Relaxed point defects in W2Si (I4/mcm)

Each is one defect in a periodic cell, named by the atoms that it adds and removes. Nearby atoms may have rearranged, and its site needn't be the most stable one. Unless it was free, the lattice is the bulk crystal's, which may come from another functional.

One W vacancy (Si16W31), relaxed in r2SCAN:
47
Lattice="5.9436 -5.9436 4.8955 5.9436 5.9436 4.8955 -5.9436 5.9436 4.8955" pbc="T T T"
Si 0.01 0.018 1.221
W 2.026 -0.946 2.448
W 0.939 2.022 2.477
Si 2.99 -2.962 3.675
Si 2.982 2.984 3.67
W 5.081 -3.834 4.896
W 3.881 -0.912 4.896
W 2.007 0.96 4.896
W -0.941 2.031 4.896
W 4.997 2.016 4.896
W 0.958 3.929 4.896
W -2.012 4.979 4.896
W 3.932 5.014 4.896
Si 2.99 -2.962 6.116
Si 5.964 -0.109 6.081
Si 2.982 2.984 6.121
Si 0.012 5.954 6.121
W 2.026 -0.946 7.343
W 7.966 -0.95 7.331
W 3.946 0.974 7.343
W 0.939 2.022 7.314
W 6.879 2.02 7.333
W -0.95 3.911 7.314
W -1.998 6.918 7.343
W 3.928 6.9 7.347
W 4.994 -2.033 7.372
W 4.991 3.907 7.353
W 2.022 4.994 7.356
W 0.935 7.963 7.353
Si 0.01 0.018 8.57
Si 5.956 0.01 8.565
Si 2.863 2.992 8.606
Si 0.02 5.834 8.606
Si 5.932 5.926 8.569
Si 2.955 8.904 8.569
W 2.06 0.909 9.791
W 7.986 0.96 9.791
W 4.988 2.025 9.791
W 6.894 3.919 9.791
W 3.901 4.981 9.791
W 2.009 6.873 9.791
W 0.947 9.865 9.791
Si 2.863 2.992 10.976
Si 5.932 5.926 11.014
Si 2.955 8.904 11.014
W 4.991 3.907 12.229
W 3.928 6.9 12.235

One Si vacancy (Si15W32), relaxed in r2SCAN:
47
Lattice="5.9436 -5.9436 4.8955 5.9436 5.9436 4.8955 -5.9436 5.9436 4.8955" pbc="T T T"
W 1.981 -0.934 2.375
W 0.934 1.981 2.375
Si 0 0 3.593
Si 2.981 -2.963 3.672
Si 2.963 2.981 3.672
W 3.923 -0.95 4.893
W 2.016 0.948 4.884
W -0.948 2.016 4.884
W 4.982 2.023 4.896
W 0.95 3.923 4.893
W -2.023 4.982 4.896
W 5.009 -3.963 4.969
W 3.963 5.009 4.969
Si 2.96 -2.96 6.119
Si 0 0 6.119
Si 5.944 0 6.119
Si -2.96 2.96 6.119
Si 2.96 2.96 6.119
Si 0 5.944 6.119
W 4.982 -2.023 7.343
W 7.964 -0.95 7.346
W 3.923 0.95 7.346
W 6.905 2.023 7.343
W -0.95 3.923 7.346
W 5.009 3.963 7.27
W 2.023 4.982 7.343
W -2.023 6.905 7.343
W 3.963 6.878 7.27
W 0.95 7.964 7.346
W 2.016 -0.948 7.355
W 0.948 2.016 7.355
Si 0 0 8.646
Si 5.944 0 8.567
Si 2.981 2.963 8.567
Si 0 5.944 8.567
Si 2.963 8.907 8.567
W 7.966 0.961 9.791
W 4.993 2.02 9.789
W 0.961 3.921 9.791
W 6.892 3.928 9.779
W 3.928 4.995 9.779
W 2.02 6.894 9.789
W 1.981 0.934 9.864
W 0.934 9.906 9.864
Si 2.984 2.984 11.015
W 4.995 3.928 12.251
W 3.928 6.892 12.251
